Relaxed structures from a DFT study of interstitial F in amorphous In-Ga-Zn oxide (In:Ga:Zn = 10:1:1)

They can include metastable forms and reference structures, such as a clean host or a free molecule. Learned potentials proposed many of the starting structures, and made any amorphous part.

A periodic cell (FGa6In60O105Zn6, charge -1), relaxed in r2SCAN:
178
Lattice="13.4252 0 0 0 13.4252 0 0 0 13.4252" pbc="T T T"
O 5.878 0.499 0.18
In 10.329 3.291 0.243
O 5.143 3.932 0.235
O 11.446 12.411 0.19
O 12.317 3.956 0.314
In 0.408 2.483 0.477
O 0.771 6.384 0.454
O 1.93 0.43 0.638
In 9.035 6.115 0.766
O 3.218 9.312 0.807
O 9.893 1.362 0.864
In 2.619 7.238 0.946
O 11.028 6.889 1.115
In 3.972 13.267 1.162
In 6.084 2.373 1.306
In 3.216 3.689 1.302
O 0.99 11.101 1.419
In 7.255 12.803 1.489
In 12.832 5.425 1.672
In 5.771 5.794 1.673
O 10.44 9.731 1.748
In 12.387 10.607 1.7
O 9.395 4.282 1.822
O 3.696 5.655 1.822
O 4.096 1.886 1.886
In 5.492 9.84 1.925
In 11.195 0.236 1.98
O 1.174 3.797 2.009
O 13.052 1.358 2.084
O 5.46 11.998 2.204
O 7.24 1.22 2.576
O 5.574 7.714 2.617
O 8.969 12.458 2.637
In 0.996 13.163 2.587
O 7.932 6.331 2.661
O 6.277 4.004 2.771
In 2.293 10.059 2.753
O 2.867 12.231 2.834
O 2.205 7.868 2.904
O 7.384 9.7 2.874
In 11.089 7.917 2.978
O 12.435 12.29 2.976
O 12.748 9.111 3.145
In 9.244 10.498 3.362
In 8.23 4.354 3.52
O 12.572 6.418 3.465
Ga 7.503 7.943 3.45
In 0.405 2.768 3.689
O 4.271 9.869 3.701
O 11.962 3.694 3.786
In 8.586 0.722 4.014
O 10.656 0.86 3.973
O 1.727 1.223 3.992
O 9.418 8.384 4.1
In 3.949 7.755 4.207
Zn 5.279 3.977 4.425
In 0.587 7.948 4.404
In 4.153 11.992 4.458
O 1.575 9.772 4.674
O 8.868 2.807 4.928
O 4.577 5.804 4.871
Zn 10.934 2.571 4.97
O 0.932 4.299 5.007
O 10.264 11.31 4.976
O 4.611 0.596 5.06
In 11.69 12.773 5.058
O 3.721 3.282 5.2
In 12.493 5.197 5.246
O 7.054 7.73 5.233
Ga 3.054 1.568 5.253
O 7.015 4.642 5.381
O 2.288 7.17 5.521
O 0.202 12.467 5.452
In 2.679 5.068 5.647
O 8.035 13.335 5.808
O 5.59 11.546 5.885
O 13.103 6.999 6.086
O 12.19 1.393 6.201
In 6.098 9.586 6.2
O 8.078 10.017 6.158
O 2.842 11.981 6.168
O 4.626 8.138 6.334
In 5.974 6.304 6.409
O 10.47 6.914 6.439
In 8.903 8.189 6.39
In 1.079 10.77 6.372
In 6.104 0.241 6.483
Ga 7.884 3.393 6.464
O 11.147 4.127 6.488
In 9.08 11.688 6.675
O 2.031 1.567 6.812
O 12.786 9.61 6.913
In 0.44 0.304 7.081
Ga 11.932 8.016 7.174
O 6.781 2.155 7.283
In 2.774 7.832 7.488
O 10.887 12.334 7.583
O 2.628 5.54 7.708
In 11.995 2.75 7.821
O 0.227 4.048 7.839
O 8.648 4.381 7.807
In 3.954 11.296 7.753
O 7.216 7.402 7.887
In 10.459 5.507 7.99
O 10.327 9.137 8.044
O 2.349 9.822 7.991
O 5.709 4.926 8.141
Zn 11.969 10.833 8.174
O 0.377 11.963 8.183
O 5.684 10.093 8.301
O 5.303 12.961 8.268
In 1.843 2.876 8.451
O 8.301 12.007 8.612
O 12.196 6.93 8.71
O 3.797 2.347 8.813
O 0.127 1.569 8.946
In 0.579 5.72 8.912
O 10.621 1.665 9.011
In 5.879 2.867 9.071
In 7.566 5.662 9.151
O 4.168 7.387 9.16
Zn 6.544 11.657 9.18
In 3.962 5.304 9.336
In 9.842 13.16 9.253
O 1.462 7.55 9.393
In 6.014 8.42 9.534
O 11.042 4.192 9.604
O 3.172 11.949 9.631
In 3.999 0.413 9.725
O 9.456 6.526 9.671
In 1.326 11.006 9.764
In 9.753 8.703 9.978
O 12.651 10.203 10.007
O 2.067 4.422 10.153
In 9.411 2.872 10.319
O 7.541 3.782 10.308
O 5.729 1.317 10.472
In 13.15 8.202 10.505
In 12.287 1.392 10.592
O 7.746 9.03 10.643
O 6.423 6.499 10.723
O 8.702 0.78 10.836
O 4.783 4.016 10.75
In 3.066 8.11 10.837
O 11.279 12.944 10.808
O 13.194 5.973 10.992
In 11.051 5.729 11.076
O 4.716 9.324 11.076
O 6.349 11.724 11.131
O 2.796 1.122 11.255
O 11.219 7.828 11.333
O 1.531 9.419 11.33
Zn 3.236 2.994 11.356
O 10.028 10.264 11.639
O 0.841 12.016 11.732
In 6.879 0.299 11.779
O 10.766 2.241 11.815
In 12.073 11.278 11.842
In 6.375 4.468 12.036
Zn 7.408 7.452 12.049
In 1.365 5.334 12.142
Ga 5.021 10.789 12.126
O 0.098 1.362 12.194
In 8.019 10.481 12.236
Ga 1.566 0.227 12.255
O 3.003 6.659 12.285
In 10.018 0.2 12.539
O 9.718 4.952 12.451
O 2.105 3.522 12.896
O 3.681 11.808 12.875
F 7.541 2.778 12.991
In 1.914 10.595 13.048
O 8.263 12.465 13.034
O 8.729 8.091 13.239
In 10.723 8.704 13.24
O 12.575 9.714 13.156
O 7.006 5.953 13.4
O 6.266 10.151 13.39

A periodic cell (FGa6In60O105Zn6, charge -1), relaxed in HSE06:
178
Lattice="13.4252 0 0 0 13.4252 0 0 0 13.4252" pbc="T T T"
O 5.909 0.534 0.144
O 5.145 3.917 0.193
O 11.441 12.439 0.182
In 10.301 3.303 0.251
In 0.392 2.554 0.446
O 12.283 3.976 0.355
O 0.781 6.398 0.43
O 1.989 0.376 0.614
In 9.03 6.121 0.772
O 3.198 9.3 0.804
O 9.919 1.371 0.872
In 2.62 7.243 0.947
O 11.021 6.916 1.132
In 4.013 13.257 1.137
In 6.09 2.395 1.282
In 3.238 3.689 1.257
O 1.011 11.089 1.414
In 7.266 12.843 1.465
In 12.785 5.518 1.606
In 5.775 5.82 1.683
In 12.416 10.596 1.717
O 4.112 1.887 1.839
O 9.389 4.301 1.83
O 3.714 5.657 1.767
O 10.46 9.745 1.765
In 11.272 0.281 1.945
In 5.528 9.842 1.935
O 13.111 1.369 2.03
O 1.219 3.794 1.971
O 5.491 11.982 2.098
O 7.258 1.254 2.546
In 1.052 13.186 2.535
O 5.585 7.716 2.648
O 8.928 12.457 2.636
O 7.95 6.342 2.681
In 2.308 10.056 2.744
O 6.257 4.026 2.76
O 2.897 12.233 2.837
O 2.22 7.862 2.912
O 7.394 9.692 2.9
O 12.483 12.311 2.942
In 11.083 7.929 3
O 12.751 9.091 3.138
In 9.246 10.516 3.334
O 12.545 6.4 3.44
In 8.21 4.351 3.51
Ga 7.525 7.944 3.484
In 0.453 2.805 3.646
O 4.268 9.877 3.679
O 11.993 3.636 3.831
O 10.671 0.843 3.937
In 8.601 0.731 3.974
O 1.709 1.226 3.999
O 9.431 8.417 4.119
In 3.954 7.772 4.218
Zn 5.259 3.988 4.431
In 0.6 7.948 4.393
In 4.098 11.975 4.508
O 1.546 9.791 4.651
O 8.871 2.818 4.916
O 4.572 5.819 4.893
Zn 10.945 2.536 5.001
O 0.955 4.325 4.983
O 10.226 11.345 4.965
In 11.7 12.746 4.983
O 4.556 0.575 5.104
O 3.697 3.284 5.216
In 12.504 5.177 5.219
Ga 3.017 1.573 5.282
O 7.087 7.754 5.269
O 7.003 4.638 5.367
O 2.295 7.195 5.529
O 0.163 12.445 5.502
In 2.681 5.088 5.656
O 5.612 11.54 5.836
O 8.002 13.364 5.753
O 13.073 6.996 6.025
In 6.111 9.605 6.224
O 2.835 11.906 6.196
O 12.116 1.361 6.27
O 4.647 8.151 6.328
O 8.084 10.028 6.324
In 5.992 6.312 6.406
In 8.917 8.216 6.43
In 1.058 10.744 6.383
In 6.089 0.228 6.477
Ga 7.871 3.392 6.45
O 11.184 4.145 6.514
O 10.451 6.928 6.472
In 9.052 11.762 6.659
O 1.976 1.52 6.832
O 12.782 9.585 6.921
In 0.363 0.282 7.12
Ga 11.945 7.986 7.171
O 6.764 2.157 7.269
In 2.802 7.83 7.492
O 10.838 12.281 7.648
O 2.627 5.579 7.702
O 8.634 4.402 7.775
In 3.921 11.263 7.795
In 11.985 2.757 7.854
O 0.246 4.017 7.877
O 7.202 7.387 7.911
In 10.45 5.5 7.989
O 2.334 9.79 8.006
O 5.71 4.923 8.132
O 10.36 9.112 8.108
Zn 11.932 10.779 8.193
O 0.366 11.936 8.197
O 5.253 12.936 8.236
O 5.66 10.086 8.314
In 1.825 2.82 8.473
O 8.218 12.187 8.551
O 12.231 6.901 8.696
O 3.787 2.339 8.799
In 0.602 5.698 8.924
O 0.097 1.553 8.98
O 10.617 1.664 9.045
In 5.876 2.859 9.062
In 7.569 5.648 9.151
O 4.17 7.373 9.171
Zn 6.526 11.662 9.164
In 3.967 5.293 9.31
In 9.83 13.167 9.272
O 1.461 7.529 9.428
In 6.017 8.402 9.532
O 11.017 4.191 9.605
O 3.138 11.959 9.633
In 3.986 0.409 9.701
O 9.462 6.51 9.672
In 1.302 11.013 9.789
In 9.751 8.668 10.009
O 12.653 10.191 10.042
O 2.092 4.426 10.136
In 9.41 2.863 10.342
O 7.549 3.77 10.3
O 5.738 1.274 10.419
In 13.144 8.186 10.475
In 12.269 1.374 10.624
O 7.746 9.012 10.648
O 4.801 4.009 10.72
O 6.447 6.476 10.733
In 3.06 8.118 10.831
O 11.258 12.939 10.83
O 8.703 0.783 10.873
O 13.192 5.941 10.991
In 11.053 5.721 11.071
O 4.724 9.3 11.059
O 6.366 11.692 11.132
O 2.787 1.127 11.225
Zn 3.243 3 11.34
O 11.237 7.813 11.34
O 1.547 9.438 11.334
In 6.869 0.27 11.748
O 10.019 10.244 11.652
O 0.838 12.028 11.744
O 10.763 2.249 11.831
In 12.065 11.278 11.858
In 6.372 4.497 12.022
In 1.392 5.364 12.118
Zn 7.378 7.474 12.079
Ga 5.046 10.739 12.13
Ga 1.568 0.242 12.248
O 0.111 1.387 12.201
In 8.021 10.478 12.229
O 3.003 6.683 12.281
O 9.745 4.974 12.471
In 10.001 0.202 12.557
O 2.102 3.548 12.867
O 3.723 11.774 12.863
F 7.584 2.865 13.017
In 1.942 10.611 13.044
O 8.258 12.451 13.027
O 8.755 8.065 13.243
In 10.722 8.709 13.247
O 12.545 9.734 13.179
O 6.993 5.964 13.417
O 6.286 10.053 13.369
